Relaxed structures: P-3m1 MgBr2(0001) on P63/mmc TlInS2(10-14)

6 cells of MgBr2(0001) on 1 of TlInS2(10-14), with [11-20] along [1-210]; the film is strained by +0.5% and +0.4% in the plane and +0.2% along its normal. The learned potential PET-MAD placed the film on the substrate, for up to three pairs of terminations. DFT then relaxed up to 6 Å on each side of the interface, with the rest of the substrate held and the rest of the film rigid, and the same atoms of each slab alone.

The interface (36 Br, 18 In, 18 Mg, 36 S and 18 Tl atoms), relaxed in r2SCAN+rVV10:
126
Lattice="3.8422 0 0 0 19.9542 0 0 0 56" pbc="T T F"
S 1.923 12.165 7.43
Tl 1.921 14.993 7.365
S 1.917 3.889 8.976
S 1.918 0.401 9.094
In 0 12.275 9.091
In 3.838 2.166 9.316
Tl 3.836 18.009 9.539
S 3.839 14.759 9.697
Tl 1.926 8.286 10.518
S 1.917 11.811 10.885
S 0.002 6.223 11.4
In 1.922 4.357 11.503
In 1.921 14.38 11.558
S 3.84 2.569 11.843
S 1.919 16.921 12.152
Tl 1.918 0.114 12.295
Tl 0.003 10.841 13.182
S 0 14.06 13.291
S 1.921 8.453 13.844
In 0 6.638 13.98
In 0 16.615 13.98
S 1.921 4.822 14.117
S 0 19.17 14.67
Tl 0 2.389 14.807
Tl 1.921 13.106 15.633
S 1.921 16.279 15.77
S 0 10.673 16.323
In 1.921 8.857 16.459
In 1.921 18.834 16.459
S 0 7.042 16.596
S 1.921 1.435 17.149
Tl 1.921 4.609 17.286
Tl 0 15.325 18.112
S 0 18.498 18.249
S 1.921 12.892 18.802
In 0 1.099 18.939
In 0 11.077 18.939
S 1.921 9.261 19.075
S 0 3.655 19.628
Tl 0 6.828 19.765
Tl 1.921 17.545 20.591
S 1.921 0.764 20.728
S 0 15.112 21.281
In 1.921 3.319 21.418
In 1.921 13.296 21.418
S 0 11.48 21.554
S 1.921 5.874 22.107
Tl 1.921 9.047 22.244
Tl 0 19.764 23.07
S 0 2.983 23.207
S 1.921 17.331 23.76
In 0 5.538 23.897
In 0 15.515 23.897
S 1.921 13.7 24.033
S 0.003 8.085 24.524
Tl 0.002 11.285 24.627
Tl 1.92 2.094 25.582
S 1.922 5.223 25.737
S 3.842 19.581 26.065
In 1.925 7.775 26.265
In 1.921 17.79 26.401
S 0.001 15.926 26.506
S 1.925 10.391 26.816
Tl 1.922 13.817 27.195
S 0.007 7.472 28.1
Tl 3.833 4.141 28.37
In 3.84 0.063 28.599
In 3.826 9.995 28.626
S 1.913 1.857 28.797
S 1.921 18.306 28.944
S 1.894 10.193 30.254
Tl 1.942 7.306 30.405
Br 2.323 15.496 33.033
Br 0.399 18.887 32.954
Br 2.324 2.305 33.076
Br 0.404 12.151 33.227
Br 0.391 5.601 33.306
Br 2.367 8.835 33.465
Mg 2.322 17.755 34.448
Mg 0.401 1.105 34.508
Mg 0.403 14.441 34.578
Mg 2.32 4.404 34.737
Mg 2.334 11.157 34.784
Mg 0.426 7.774 34.96
Br 0.403 16.699 35.992
Br 2.322 19.948 35.99
Br 0.402 3.252 36.156
Br 2.326 13.416 36.159
Br 0.423 10.057 36.328
Br 2.334 6.573 36.351
Br 2.333 2.24 39.461
Br 0.412 5.565 39.461
Br 2.333 8.891 39.461
Br 0.412 12.217 39.461
Br 2.333 15.543 39.461
Br 0.412 18.868 39.461
Mg 0.413 1.133 40.953
Mg 2.334 4.458 40.953
Mg 0.413 7.784 40.953
Mg 2.334 11.11 40.953
Mg 0.413 14.435 40.953
Mg 2.334 17.761 40.953
Br 2.335 0.023 42.446
Br 0.414 3.349 42.446
Br 2.335 6.675 42.446
Br 0.414 10.001 42.446
Br 2.335 13.326 42.446
Br 0.414 16.652 42.446
Br 2.33 2.233 45.669
Br 0.409 5.559 45.669
Br 2.33 8.884 45.669
Br 0.409 12.21 45.669
Br 2.33 15.536 45.669
Br 0.409 18.861 45.669
Mg 0.408 1.127 47.162
Mg 2.329 4.453 47.162
Mg 0.408 7.778 47.162
Mg 2.329 11.104 47.162
Mg 0.408 14.43 47.162
Mg 2.329 17.756 47.162
Br 2.332 0.018 48.663
Br 0.411 3.344 48.663
Br 2.332 6.67 48.663
Br 0.411 9.995 48.663
Br 2.332 13.321 48.663
Br 0.411 16.647 48.663

The slab of P63/mmc TlInS2(10-14) alone (18 In, 36 S and 18 Tl atoms), relaxed in r2SCAN+rVV10:
72
Lattice="3.8422 0 0 0 19.9542 0 0 0 38.4" pbc="T T F"
Tl 1.921 14.993 7.627
S 1.923 12.165 7.691
S 1.917 3.889 9.238
S 1.918 0.401 9.355
In 0 12.275 9.352
In 3.838 2.166 9.577
Tl 3.836 18.009 9.8
S 3.839 14.759 9.958
Tl 1.926 8.286 10.779
S 1.917 11.811 11.146
S 0.002 6.223 11.661
In 1.922 4.357 11.764
In 1.921 14.38 11.819
S 3.84 2.569 12.104
S 1.919 16.921 12.413
Tl 1.918 0.114 12.556
Tl 0.003 10.841 13.443
S 0 14.06 13.552
S 1.921 8.453 14.105
In 0 6.638 14.242
In 0 16.615 14.242
S 1.921 4.822 14.378
S 0 19.17 14.931
Tl 0 2.389 15.068
Tl 1.921 13.106 15.894
S 1.921 16.279 16.031
S 0 10.673 16.584
In 1.921 8.857 16.721
In 1.921 18.834 16.721
S 0 7.042 16.857
S 1.921 1.435 17.41
Tl 1.921 4.609 17.547
Tl 0 15.325 18.373
S 0 18.498 18.51
S 1.921 12.892 19.063
In 0 1.099 19.2
In 0 11.077 19.2
S 1.921 9.261 19.336
S 0 3.655 19.889
Tl 0 6.828 20.026
Tl 1.921 17.545 20.852
S 1.921 0.764 20.989
S 0 15.112 21.542
In 1.921 3.319 21.679
In 1.921 13.296 21.679
S 0 11.48 21.815
S 1.921 5.874 22.368
Tl 1.921 9.047 22.505
Tl 0 19.764 23.331
S 0 2.983 23.468
S 1.921 17.331 24.021
In 0 5.538 24.158
In 0 15.515 24.158
S 1.921 13.7 24.294
S 0 8.092 24.84
Tl 0 11.271 24.971
Tl 1.922 2.062 25.833
S 1.921 5.22 25.987
S 0.001 19.581 26.295
In 1.921 7.757 26.581
In 1.922 17.789 26.642
S 0 15.921 26.755
S 1.921 10.336 27.24
Tl 1.921 13.827 27.433
S 0.001 7.379 28.435
Tl 0.003 4.124 28.516
In 0.002 0.056 28.828
S 1.923 1.832 29.02
In 0.001 9.873 29.044
S 1.923 18.294 29.163
S 1.922 9.973 30.695
Tl 1.922 7.149 30.757

The strained slab of P-3m1 MgBr2(0001) alone (36 Br and 18 Mg atoms), relaxed in r2SCAN+rVV10:
54
Lattice="3.8422 0 0 0 19.9542 0 0 0 28.8" pbc="T T F"
Br 2.351 2.247 6.695
Br 0.433 5.572 6.692
Br 2.355 8.896 6.696
Br 0.431 12.22 6.696
Br 2.352 15.545 6.699
Br 0.432 18.873 6.697
Mg 0.428 1.14 8.193
Mg 2.352 4.467 8.192
Mg 0.432 7.788 8.194
Mg 2.351 11.114 8.195
Mg 0.429 14.438 8.196
Mg 2.352 17.765 8.195
Br 2.351 0.029 9.682
Br 0.433 3.356 9.681
Br 2.355 6.681 9.685
Br 0.432 10.004 9.684
Br 2.352 13.329 9.686
Br 0.433 16.654 9.684
Br 2.35 2.246 12.906
Br 0.429 5.571 12.906
Br 2.35 8.897 12.906
Br 0.429 12.223 12.906
Br 2.35 15.549 12.906
Br 0.429 18.874 12.906
Mg 0.43 1.139 14.399
Mg 2.351 4.464 14.399
Mg 0.43 7.79 14.399
Mg 2.351 11.116 14.399
Mg 0.43 14.441 14.399
Mg 2.351 17.767 14.399
Br 2.351 0.029 15.891
Br 0.43 3.355 15.891
Br 2.351 6.681 15.891
Br 0.43 10.007 15.891
Br 2.351 13.332 15.891
Br 0.43 16.658 15.891
Br 2.347 2.239 19.114
Br 0.426 5.564 19.114
Br 2.347 8.89 19.114
Br 0.426 12.216 19.114
Br 2.347 15.542 19.114
Br 0.426 18.867 19.114
Mg 0.425 1.133 20.608
Mg 2.346 4.459 20.608
Mg 0.425 7.784 20.608
Mg 2.346 11.11 20.608
Mg 0.425 14.436 20.608
Mg 2.346 17.762 20.608
Br 2.349 0.024 22.108
Br 0.428 3.35 22.108
Br 2.349 6.676 22.108
Br 0.428 10.001 22.108
Br 2.349 13.327 22.108
Br 0.428 16.653 22.108
